Relaxed structures: amorphous SiO2/HfO2 with an oxide layer of 75% Po and 25% Sr

Each slab has the added oxide between SiO2 below and HfO2 above. Learned potentials melted, quenched and relaxed it. DFT then relaxed only its middle, for up to 12 steps.

A slab (Hf24O110Po6Si24Sr2), relaxed in r2SCAN:
166
Lattice="10.5 0 0 0 10.5 0 0 0 30" pbc="T T F"
O 8.882 0.385 5.258
O 0.942 1.291 5.352
O 3.593 0.827 5.485
O 0.524 9.231 5.481
O 6.196 0.616 5.571
O 0.556 6.672 5.713
Si 10.387 0.167 5.838
O 2.601 3.229 5.994
Si 7.65 1.052 6.104
Si 2.325 1.642 6.094
O 7.774 2.646 6.051
O 9.667 4.363 6.209
O 2.803 8.039 6.217
Si 1.197 8.036 6.333
O 5.389 7.23 6.4
Si 4.857 0.524 6.469
O 7.023 5.058 6.474
Si 8.195 3.984 6.83
O 4.294 5.002 6.805
Si 0.125 5.529 6.779
Si 5.708 5.776 7.062
Si 4.173 8.086 7.078
Si 2.924 4.26 7.209
O 4.696 9.592 7.17
O 10.269 0.291 7.448
O 1.544 5.079 7.439
O 7.701 0.554 7.656
O 2.305 1.253 7.697
O 4.858 1.587 7.727
O 9.619 6.216 7.873
O 0.794 8.129 7.931
O 8.339 3.732 8.427
O 8.791 8.791 8.353
Si 8.999 10.402 8.358
Si 3.509 1.893 8.604
O 3.242 3.494 8.614
O 5.988 5.991 8.65
O 3.883 7.493 8.572
Si 9.894 7.629 8.609
Si 5.023 6.919 9.595
O 9.264 0.529 9.804
Si 8.621 3.845 10.021
O 3.677 1.246 10.063
O 9.851 7.258 10.176
O 10.216 3.965 10.258
O 5.745 8.173 10.294
O 4.42 5.841 10.621
O 7.962 2.562 10.825
O 8.072 5.236 10.775
O 1.606 2.401 11.016
Si 8.39 0.941 11.104
O 7.166 10.363 11.142
O 1.981 5.036 11.215
Si 0.907 3.811 11.33
Si 8.839 6.621 11.328
Si 3.132 1.918 11.45
O 1.061 10.076 11.37
O 4.016 3.325 11.54
Si 6.557 8.875 11.549
Si 3.571 4.894 11.61
O 7.795 7.775 11.716
Po 1.18 8.157 11.934
O 3.115 7.989 12.319
O 9.244 0.914 12.466
O 9.846 6.33 12.542
O 2.996 1.072 12.776
O 0.457 3.669 12.887
O 5.688 9.009 12.859
Sr 6.645 4.29 12.983
O 3.957 5.321 13.096
Po 0.73 0.612 13.237
O 0.614 9.029 13.693
Po 4.215 7.271 13.94
O 8.761 4.288 14.439
Po 0.043 5.004 14.366
O 6.155 2.632 14.459
O 6.338 6.009 14.526
Po 5.65 10.268 15.123
O 2.664 6.891 15.212
O 3.83 9.225 15.181
O 10.226 0.454 15.27
O 6.612 8.435 15.318
O 0.82 3.536 15.662
Si 5.296 2.998 15.765
Si 6.593 6.887 15.825
Po 9.405 9.187 15.931
O 4.27 1.728 15.981
Sr 8.643 2.381 16.004
O 4.43 4.344 15.983
O 7.696 0.077 16.23
O 0.749 8.612 16.644
Hf 2.65 8.36 16.691
O 7.898 6.662 16.79
O 5.376 6.77 16.941
O 6.446 2.984 16.956
O 5.315 10.23 17.136
Si 1.094 3.512 17.285
O 1.868 2.164 17.796
Hf 4.167 5.21 17.76
Hf 3.909 1.198 17.906
O 10.104 3.893 17.904
O 2.105 4.6 17.984
O 8.934 9.095 17.972
O 2.985 6.978 18.085
O 2.808 9.974 18.091
Hf 7.074 10.291 18.283
O 8.204 1.623 18.355
O 4.278 3.184 18.537
Hf 6.972 6.812 18.605
O 6.066 5.04 18.787
Hf 6.49 3.011 18.966
O 6.386 8.573 19.026
O 5.703 1.151 19.129
O 0.215 6.706 19.171
O 0.322 10.432 19.607
Hf 9.562 1.484 19.811
Hf 10.04 4.855 19.835
Hf 9.84 8.5 19.815
Hf 2.508 3.378 19.854
O 3.746 5.174 19.967
Hf 2.249 6.754 20.005
O 3.231 1.387 20.06
O 0.507 2.845 20.054
O 8.356 6.675 20.063
Hf 2.321 10 20.08
O 8.218 3.39 20.153
O 3.647 8.455 20.172
O 8.223 10.253 20.199
O 1.349 5.017 20.661
O 1.186 8.397 20.669
O 5.758 3.21 21.13
O 5.79 6.729 21.258
O 5.695 10.236 21.445
O 9.161 1.523 21.815
O 9.229 4.991 21.79
O 9.179 8.455 21.781
Hf 4.723 1.447 21.861
O 3.32 3.269 21.861
Hf 4.741 5.031 21.856
O 3.305 6.689 21.946
Hf 4.768 8.461 21.87
O 3.259 10.271 21.947
Hf 7.682 3.24 22.178
Hf 7.681 6.744 22.178
Hf 7.682 10.242 22.181
O 6.792 1.491 22.803
O 0.767 3.232 22.834
O 6.793 4.992 22.796
O 0.766 6.737 22.837
O 6.791 8.491 22.805
O 0.766 10.235 22.846
Hf 10.205 4.99 23.538
Hf 10.204 8.49 23.546
Hf 10.204 1.489 23.551
O 3.844 1.488 23.724
O 3.846 4.991 23.723
O 3.848 8.49 23.734
Hf 2.518 3.237 23.771
Hf 2.518 6.738 23.773
Hf 2.519 10.235 23.776
O 8.99 3.239 23.897
O 8.988 6.734 23.893
O 8.987 10.236 23.904
O 1.478 1.49 24.62
O 1.479 4.985 24.61
O 1.477 8.484 24.618

A slab (Hf24O110Po6Si24Sr2), relaxed in r2SCAN:
166
Lattice="10.5 0 0 0 10.5 0 0 0 30" pbc="T T F"
O 8.595 2.858 5.445
O 0.786 3.398 5.621
O 10.207 0.818 5.71
O 5.875 2.416 5.767
O 2.65 5.409 5.784
O 3.262 2.797 5.92
Si 10.053 2.413 6.048
O 3.583 8.041 5.994
O 1.741 9.798 5.986
O 4.184 0.282 6.206
Si 7.246 3.088 6.346
Si 2.167 3.931 6.325
O 9.866 8.601 6.404
Si 4.482 1.883 6.451
Si 0.245 10.005 6.52
O 7.181 4.684 6.629
O 5.073 6.066 6.558
Si 3.532 6.531 6.598
O 7.477 7.368 6.595
Si 3.209 9.513 6.581
Si 6.567 6.095 7.132
Si 8.673 8.107 7.428
O 10.048 2.59 7.658
O 7.49 2.323 7.756
O 4.572 2.184 8.04
O 2.063 4.099 7.959
O 2.935 6.519 8.118
O 0.291 10.341 8.11
O 3.147 9.309 8.183
O 8.343 9.506 8.222
Si 8.811 2.454 8.678
O 8.938 7.068 8.697
O 6.499 6.269 8.753
Si 2.335 5.307 9.03
Si 9.527 10.202 9.12
O 9.056 1.156 9.593
Si 4.939 2.431 9.588
Si 7.579 6.994 9.721
O 8.391 3.543 9.793
O 1.014 5.816 9.82
Si 2.961 9.225 9.774
O 5.742 3.829 9.966
O 6.269 1.545 10.116
O 3.412 4.875 10.149
O 7.013 8.47 10.071
O 1.837 8.16 10.164
O 2.387 0.101 10.396
Si 7.033 3.009 10.519
O 4.375 8.794 10.475
O 9.828 9.431 10.502
O 3.711 2.236 10.603
Si 1.323 6.907 10.995
O 7.729 6.238 11.171
Si 3.096 1.021 11.544
Po 5.916 9.443 11.53
O 1.543 4 11.692
Si 2.957 4.818 11.719
O 0.059 7.34 11.889
O 2.448 6.349 12.033
Si 9.809 8.774 11.971
O 7.325 2.911 12.086
O 4.333 0.305 12.374
O 1.864 1.589 12.514
O 8.315 8.419 12.493
O 9.892 2.836 12.636
Si 7.448 7.005 12.627
O 5.93 7.677 12.666
Si 1 2.969 12.792
O 3.989 4.254 12.788
O 10.434 9.719 13.116
Si 8.434 2.455 13.21
O 8.383 0.836 13.41
O 7.812 6.135 13.909
Po 5.332 3.205 14.018
O 1.328 3.492 14.283
Si 9.506 10.447 14.268
O 7.797 3.15 14.509
O 10.401 1.012 15.116
O 5.583 4.787 15.1
Po 0.48 5.805 15.103
O 8.773 9.44 15.24
Po 2.016 1.637 15.446
O 4.309 2.038 15.385
Hf 7.528 5.088 15.739
O 9.54 4.639 15.876
O 10.128 7.315 16.066
O 1.954 5.821 16.425
O 2.43 10.406 16.591
Sr 4.948 10.482 16.713
Sr 9.303 2.329 16.897
O 1.41 2.791 16.928
O 7.184 3.547 17.039
Hf 8.719 8.413 17
O 7.507 6.654 17.067
O 7.357 10.077 17.306
O 10.354 8.641 18.425
Po 1.744 6.392 18.486
O 2.995 8.36 18.479
Po 1.757 10.084 18.635
O 2.869 4.707 18.683
O 5.534 1.272 18.759
O 2.917 1.447 18.751
O 0.213 1.459 18.797
O 0.277 4.744 18.778
Hf 6.617 3.173 18.889
O 5.508 4.971 18.853
O 5.608 8.438 18.929
Hf 1.619 3.038 19.03
O 8.019 8.299 18.978
O 8.041 1.735 19.294
Hf 6.885 6.545 19.263
Hf 6.927 10.145 19.276
O 7.969 4.571 19.473
O 3.085 6.597 20.349
Hf 4.186 8.341 20.325
Hf 9.624 1.22 20.445
Hf 4.2 1.359 20.381
Hf 4.169 4.848 20.375
Hf 9.643 5.032 20.438
Hf 9.549 8.374 20.372
O 3.098 10.075 20.44
O 2.998 3.111 20.616
O 8.357 6.663 20.678
O 8.373 10.085 20.663
O 0.133 3.12 20.815
O 5.582 3.103 20.786
O 0.358 6.699 20.759
O 0.36 10.075 20.829
O 5.588 6.617 20.863
O 5.576 10.193 20.883
O 4.432 1.379 22.516
O 9.682 1.384 22.51
O 4.428 4.882 22.514
O 9.677 4.884 22.511
O 4.431 8.382 22.517
O 9.68 8.376 22.513
O 1.708 1.377 22.712
O 6.96 1.379 22.703
O 1.706 4.879 22.716
O 6.955 4.878 22.704
O 1.708 8.372 22.715
O 6.957 8.379 22.704
Hf 0.593 3.128 22.997
Hf 5.842 3.128 22.994
Hf 0.591 6.625 23.003
Hf 5.841 6.628 22.993
Hf 0.595 10.126 22.997
Hf 5.841 10.129 22.998
Hf 3.179 1.376 24.101
Hf 8.429 1.379 24.093
Hf 3.18 4.876 24.102
Hf 8.426 4.878 24.095
Hf 3.179 8.375 24.104
Hf 8.426 8.377 24.096
O 2.03 3.127 24.528
O 4.472 3.127 24.467
O 7.279 3.128 24.521
O 9.72 3.13 24.466
O 2.032 6.625 24.534
O 4.475 6.628 24.47
O 7.279 6.629 24.519
O 9.721 6.627 24.475
O 2.03 10.124 24.526
O 4.472 10.13 24.473
O 7.28 10.129 24.521
O 9.721 10.131 24.464

A slab (Hf24O110Po6Si24Sr2), relaxed in r2SCAN:
166
Lattice="10.5 0 0 0 10.5 0 0 0 29" pbc="T T F"
O 2.804 2.815 5.088
O 8.186 3.61 5.069
O 5.684 2.677 5.235
O 4.209 0.537 5.299
O 9.304 6.249 5.325
O 0.268 4.088 5.409
O 7.726 0.898 5.453
O 0.856 7.983 5.51
Si 4.201 2.12 5.661
Si 7.235 2.443 5.744
Si 9.264 4.665 5.742
O 6.186 9.282 5.731
O 3.549 8.567 5.819
O 8.827 8.846 5.752
Si 1.425 3.113 5.979
Si 9.853 7.605 6.062
Si 4.667 9.713 6.119
Si 7.643 9.903 6.144
O 0.707 1.694 6.373
Si 2.077 8.446 6.494
O 1.689 9.894 7.098
O 4.124 2.274 7.267
O 8.797 4.752 7.297
O 7.365 2.613 7.366
O 1.978 3.761 7.365
Si 0.971 0.713 7.656
O 2.145 7.383 7.727
O 10.065 7.369 7.688
O 4.688 10.034 7.708
O 7.71 10.076 7.755
Si 2.926 2.761 8.233
Si 7.881 3.848 8.284
O 10.11 0.345 8.419
O 6.748 4.997 8.616
O 1.993 1.491 8.663
Si 0.854 7.152 8.691
O 5.862 7.889 8.743
Si 8.73 10.155 8.981
Si 4.981 9.27 9.112
Si 6.193 6.384 9.327
O 0.552 5.742 9.503
O 3.529 3.427 9.565
O 8.69 3.357 9.605
O 4.68 5.885 9.662
O 3.52 8.909 9.689
O 8.775 8.789 9.824
O 1.069 8.184 9.935
O 8.024 0.731 9.966
O 5.595 10.296 10.171
Si 4.008 4.681 10.47
O 7.294 6.639 10.493
Si 8.57 2.094 10.666
Si 2.315 8.888 10.736
O 10.046 1.598 11.065
O 2.648 5.334 11.063
Si 8.078 7.972 11.088
Po 10.172 5.449 11.401
O 1.789 10.229 11.427
Po 1.443 1.778 11.687
O 7.383 2.297 11.696
O 4.959 4.254 11.693
Hf 6.519 0.382 11.882
O 2.9 7.891 11.943
O 7.093 8.928 11.899
O 9.281 7.323 11.968
O 0.696 3.8 12.183
Si 2.607 6.349 12.318
O 0.984 6.298 12.64
O 4.866 0.7 12.983
Si 4.854 4.564 13.311
O 3.666 5.806 13.432
O 7.767 0.361 13.511
O 0.96 1.49 13.566
O 4.274 3.168 13.913
O 6.145 5.121 13.998
Si 4.479 1.587 14.304
O 9.283 3.367 14.518
Po 10.472 8.099 14.645
Sr 4.78 8.161 14.599
O 2.167 9.131 14.586
Po 0.722 3.332 14.8
O 3.127 1.241 15.088
O 8.626 7.485 15.29
Po 7.74 0.898 15.406
O 5.648 1.312 15.43
O 0.948 6.529 15.447
Po 7.443 4.251 15.777
O 6.924 9.463 15.796
O 2.83 8.843 15.883
O 0.435 1.737 16.07
O 0.001 9.458 16.143
Hf 1.892 0.166 16.204
Si 7.47 7.989 16.342
O 6.117 7.102 16.358
O 0.52 4.11 16.929
O 5.708 4.426 17.016
Hf 1.468 5.857 17.316
O 3.15 0.509 17.743
Sr 4.878 2.242 17.669
O 8.541 3.629 17.741
O 3.21 4.567 17.737
O 3.167 7.13 17.81
O 8.259 8.133 17.8
O 8.727 0.672 17.947
Hf 10.179 2.375 18.029
Hf 4.94 6.018 18.017
O 0.717 0.492 18.109
O 0.626 7.553 18.113
O 5.871 0.145 18.391
Hf 10.137 9.284 18.35
O 5.643 7.893 18.706
O 1.277 2.599 19.287
O 6.557 5.674 19.261
Si 5.365 9.381 19.251
O 1.376 5.652 19.415
Hf 2.29 0.688 19.516
O 6.585 2.492 19.529
Hf 7.545 0.74 19.591
Hf 2.663 4.08 19.623
Hf 7.817 4.101 19.57
Hf 2.264 7.563 19.576
Hf 7.568 7.481 19.662
O 1.306 9.338 19.775
O 3.876 9.399 19.938
O 3.717 2.299 19.987
O 9.155 2.369 19.98
O 3.933 5.83 19.999
O 9.049 9.264 20.025
O 8.909 5.914 20.06
O 6.58 9.392 20.337
O 2.679 0.608 21.688
O 7.93 0.601 21.689
O 2.675 4.097 21.685
O 7.926 4.105 21.688
O 2.68 7.603 21.684
O 7.928 7.601 21.689
O 5.208 0.602 21.879
O 10.456 0.601 21.886
O 5.204 4.1 21.882
O 10.454 4.102 21.884
O 5.206 7.603 21.885
O 10.456 7.601 21.878
Hf 4.089 2.35 22.172
Hf 9.342 2.351 22.172
Hf 4.093 5.851 22.168
Hf 9.34 5.851 22.172
Hf 4.094 9.353 22.17
Hf 9.342 9.35 22.173
Hf 1.428 0.601 23.274
Hf 6.677 0.601 23.272
Hf 1.427 4.1 23.271
Hf 6.675 4.1 23.272
Hf 1.428 7.6 23.267
Hf 6.679 7.601 23.275
O 2.721 2.353 23.648
O 7.969 2.354 23.643
O 2.722 5.85 23.638
O 7.971 5.853 23.647
O 2.722 9.353 23.64
O 7.972 9.351 23.645
O 0.279 2.352 23.7
O 5.528 2.35 23.698
O 0.281 5.854 23.697
O 5.53 5.851 23.697
O 0.281 9.348 23.698
O 5.531 9.355 23.7

A slab (Hf24O110Po6Si24Sr2), relaxed in r2SCAN:
166
Lattice="10.5 0 0 0 10.5 0 0 0 29" pbc="T T F"
O 7.322 1.73 5.032
O 6.641 9.567 5.112
O 9.236 10.458 5.141
O 7.495 7.1 5.298
O 0.609 8.67 5.257
O 7.77 4.581 5.35
O 1.306 0.767 5.501
Si 7.697 0.242 5.585
O 10.034 6.24 5.564
O 4.83 7.526 5.7
O 2.22 6.694 5.758
Si 6.352 8.117 5.844
Si 0.179 10.134 5.796
Si 7.357 3.101 5.939
Si 8.454 5.959 5.94
O 3.028 2.708 5.971
O 4.219 4.967 6.06
Si 0.727 7.261 6.058
Si 3.73 6.478 6.324
O 5.844 3.1 6.556
Si 1.938 1.7 6.673
Si 4.263 3.494 6.727
O 8.655 2.882 6.867
O 7.672 0.173 7.219
O 6.643 8.289 7.427
O 0.143 10.117 7.426
O 0.671 2.4 7.474
O 8.443 6.073 7.574
O 0.541 7.594 7.659
O 2.887 0.908 7.759
O 3.634 6.554 7.922
Si 9.725 2.888 8.055
Si 7.491 9.409 8.228
O 3.903 3.24 8.319
Si 0.024 8.908 8.507
O 10.012 4.357 8.69
O 8.907 8.815 8.678
O 5.754 5.382 8.805
Si 3.492 1.789 8.98
Si 8.953 5.517 8.976
O 9.265 1.882 9.216
Si 4.618 6.384 9.181
O 6.723 9.864 9.543
O 4.843 1.202 9.661
O 4.931 7.86 9.912
O 0.647 9.277 9.957
O 7.894 4.871 10.103
O 9.435 6.654 10.057
O 2.502 2.026 10.21
Si 6.056 0.468 10.445
Sr 5.634 3.842 10.585
O 3.963 5.754 10.645
O 7.1 1.703 10.683
Si 8.742 1.653 10.713
O 9.147 0.149 11.142
Si 8.328 6.11 11.159
Si 0.107 9.916 11.38
O 7.109 7.081 11.473
O 9.273 2.799 11.688
Si 2.207 1.758 11.794
Po 4.912 7.201 11.829
O 1.047 0.643 11.869
O 5.677 10.339 11.873
O 9.067 5.396 12.402
O 3.632 8.838 12.368
O 3.483 1.055 12.546
O 1.908 3.161 12.481
O 10.41 8.908 12.612
Si 8.76 3.852 12.812
Si 4.346 10.213 12.84
O 7.136 3.699 12.876
O 4.82 4.689 13.272
Po 8.443 8.831 13.661
Si 5.99 3.85 14.08
O 7.349 7.103 14.111
O 7.748 0.24 14.191
O 9.452 3.502 14.172
O 1.524 5.622 14.165
Po 2.708 3.996 14.293
O 4.787 10.068 14.395
O 5.499 2.391 14.555
O 1.244 2.758 15.256
O 6.585 4.689 15.341
O 9.465 8.773 15.402
Sr 0.695 0.117 15.613
Po 6.275 0.483 15.598
Si 10.225 3.296 15.568
Po 6.206 6.705 15.739
O 1.906 8.334 15.961
Hf 1.271 6.371 16.069
O 6.786 8.876 16.124
O 9.523 1.995 16.237
O 10.237 4.816 16.241
O 2.989 5.214 16.174
O 7.755 6.648 17.045
Hf 8.561 8.746 17.36
O 2.302 0.15 17.563
O 7.617 0.166 17.612
Po 3.246 8.731 17.565
O 10.191 6.999 17.741
O 4.936 0.125 17.797
O 5.005 6.603 17.817
O 10.072 10.22 17.841
O 7.733 3.432 17.884
O 2.283 6.715 17.902
O 2.433 3.269 17.972
O 4.914 3.326 18.004
Hf 8.976 5.114 18.12
Hf 8.885 1.725 18.225
Hf 3.572 5.006 18.233
O 10.165 3.411 18.288
Hf 3.618 1.658 18.397
O 7.403 8.535 19.057
O 2.177 8.723 19.31
Hf 6.34 3.461 19.417
Hf 0.849 10.337 19.445
Hf 6.254 10.37 19.355
O 7.405 5.331 19.459
Hf 0.887 6.937 19.479
Hf 6.126 6.944 19.47
O 7.363 1.635 19.648
Hf 1.134 3.332 19.556
O 2.138 5.112 19.715
O 2.152 1.509 19.779
O 10.108 1.506 19.904
O 4.883 5.131 19.927
O 10.07 5.337 19.877
O 4.989 8.675 19.896
O 4.879 1.582 19.953
O 10.256 8.626 19.996
O 0.801 3.384 21.59
O 6.05 3.389 21.584
O 0.803 6.89 21.589
O 6.051 6.885 21.582
O 0.803 10.386 21.594
O 6.052 10.386 21.584
O 3.52 3.387 21.775
O 8.775 3.388 21.783
O 3.525 6.887 21.783
O 8.773 6.89 21.778
O 3.524 10.39 21.776
O 8.777 10.387 21.784
Hf 4.64 1.639 22.063
Hf 9.892 1.638 22.075
Hf 4.638 5.136 22.065
Hf 9.888 5.14 22.069
Hf 4.641 8.639 22.063
Hf 9.892 8.637 22.074
Hf 2.054 3.385 23.173
Hf 7.301 3.387 23.17
Hf 2.054 6.887 23.174
Hf 7.301 6.886 23.168
Hf 2.059 10.386 23.175
Hf 7.304 10.386 23.17
O 6.008 1.64 23.537
O 0.756 5.141 23.542
O 6.004 5.138 23.54
O 0.762 8.636 23.549
O 6.008 8.638 23.538
O 0.76 1.638 23.551
O 3.204 1.637 23.592
O 8.449 1.637 23.596
O 3.199 5.133 23.594
O 8.447 5.14 23.593
O 3.205 8.64 23.593
O 8.45 8.635 23.596

A slab (Hf24O110Po6Si24Sr2), relaxed in r2SCAN:
166
Lattice="10.5 0 0 0 10.5 0 0 0 30" pbc="T T F"
O 9.89 1.242 5.446
O 2.17 0.05 5.487
O 4.675 0.869 5.512
O 7.197 1.579 5.689
O 4.207 8.718 5.848
O 5.341 3.475 5.967
Si 0.76 0.581 6.139
Si 3.661 10.243 6.117
Si 5.706 1.906 6.232
O 4.379 6.017 6.226
O 2.787 3.875 6.328
Si 8.631 1.666 6.439
Si 4.265 4.461 6.681
Si 4.683 7.5 6.838
O 0.191 9.733 6.846
O 8.65 3.185 7.028
O 0.354 4.46 6.997
O 1.183 1.843 7.064
O 6.298 7.531 7.1
Si 1.56 3.396 7.276
O 8.454 5.859 7.403
Si 9.352 4.511 7.632
O 8.646 0.603 7.681
O 3.704 10.429 7.742
O 5.608 1.663 7.849
Si 7.62 7.162 7.987
O 8.622 8.437 7.984
Si 9.533 9.768 7.988
O 3.813 7.754 8.194
O 4.452 4.374 8.305
Si 4.726 0.668 8.772
O 2.054 3.38 8.821
O 9.582 4.357 9.228
Si 3.182 4.411 9.358
O 5.602 9.949 9.392
O 10.263 10.019 9.438
O 2.564 5.898 9.504
O 7.218 6.802 9.499
Si 3.482 7.216 9.674
O 3.978 1.505 9.904
O 4.804 6.749 10.488
O 2.786 8.354 10.554
Si 9.448 3.834 10.77
O 3.687 3.952 10.812
Si 6.354 6.958 10.829
O 8.085 2.906 10.995
Si 5.855 9.883 10.981
Si 0.008 9.846 11.054
Si 4.051 2.426 11.225
O 6.998 0.46 11.293
O 0.238 3.031 11.307
O 6.517 8.478 11.445
O 1.636 10.354 11.52
O 10.006 8.494 11.64
O 9.274 5.166 11.684
O 4.423 10.102 11.707
O 5.553 2.547 11.81
Si 2.936 9.373 11.816
Si 7.089 1.988 11.871
O 9.89 0.547 12.007
O 6.802 5.985 12.002
O 2.967 2.052 12.351
Hf 0.867 1.754 12.693
Si 8.199 5.618 12.79
O 2.952 8.746 13.278
Sr 8.466 9.306 13.288
O 7.423 1.664 13.403
O 7.773 4.386 13.737
O 8.645 6.835 13.74
O 1.378 3.805 13.836
Po 3.381 3.85 14.052
O 9.872 2.171 14.293
O 1.661 1.17 14.643
Po 4.571 8.221 14.637
O 6.002 9.703 14.767
O 3.594 5.775 14.884
Po 8.027 2.84 15.013
O 5.423 4.025 15.429
Hf 0.688 2.992 15.653
O 8.694 8.581 15.755
O 2.909 3.174 15.917
Si 4.852 5.488 15.942
O 5.815 6.777 15.874
O 7.967 0.574 15.952
Po 8.746 6.577 15.959
O 9.557 4.018 16.058
O 3.497 8.912 16.131
O 0.252 6.605 16.249
O 0.81 9.421 16.158
Si 6.428 10.482 16.176
O 5.427 1.242 16.374
Po 2.32 0.246 16.474
Hf 9.501 10.06 16.928
O 0.448 1.458 17.004
Hf 4.769 2.946 17.25
O 6.473 9.472 17.416
O 4.449 5.097 17.455
Po 1.075 7.708 17.843
O 7.954 6.359 18.074
O 9.771 8.489 18.235
O 6.304 3.507 18.378
O 3.371 2.617 18.524
O 9.209 0.452 18.683
O 1.517 10.265 18.652
Hf 6.292 5.536 18.756
O 0.105 6.173 18.947
O 4.135 10.207 18.939
O 0.448 3.469 18.989
O 5.043 7.095 19.083
Hf 0.453 1.491 19.278
Hf 5.807 9.167 19.304
Si 0.613 4.857 19.788
O 2.199 8.001 19.888
O 6.856 0.203 20.097
O 7.49 8.246 20.078
O 2.165 5.042 20.195
Hf 8.813 6.729 20.207
Hf 2.879 9.976 20.349
O 7.306 5.341 20.375
Hf 3.396 3.026 20.487
Hf 3.615 6.674 20.502
Hf 8.657 9.989 20.471
O 2.017 1.427 20.588
Sr 7.171 2.714 20.59
O 4.585 4.83 20.821
O 9.766 1.277 20.906
O 9.999 5.009 20.948
O 4.751 1.738 20.971
O 9.867 8.387 20.968
O 4.476 8.572 20.99
O 3.373 3.189 22.587
O 8.624 3.182 22.584
O 3.366 6.698 22.591
O 8.618 6.692 22.584
O 3.364 10.195 22.588
O 8.614 10.193 22.582
O 0.651 3.19 22.776
O 5.901 3.19 22.776
O 0.644 6.692 22.783
O 5.893 6.693 22.785
O 0.642 10.193 22.782
O 5.892 10.191 22.784
Hf 4.78 1.442 23.071
Hf 10.03 1.442 23.068
Hf 4.784 4.939 23.072
Hf 10.035 4.938 23.067
Hf 4.777 8.444 23.077
Hf 10.029 8.443 23.069
Hf 2.117 3.19 24.17
Hf 7.368 3.187 24.167
Hf 2.115 6.692 24.173
Hf 7.368 6.69 24.169
Hf 2.113 10.193 24.173
Hf 7.365 10.191 24.169
O 3.408 1.443 24.545
O 8.658 1.437 24.542
O 3.412 4.941 24.541
O 8.663 4.936 24.535
O 3.406 8.447 24.549
O 8.659 8.442 24.539
O 0.966 1.446 24.598
O 6.218 1.444 24.597
O 0.971 4.939 24.596
O 6.223 4.938 24.597
O 0.966 8.443 24.596
O 6.218 8.441 24.599
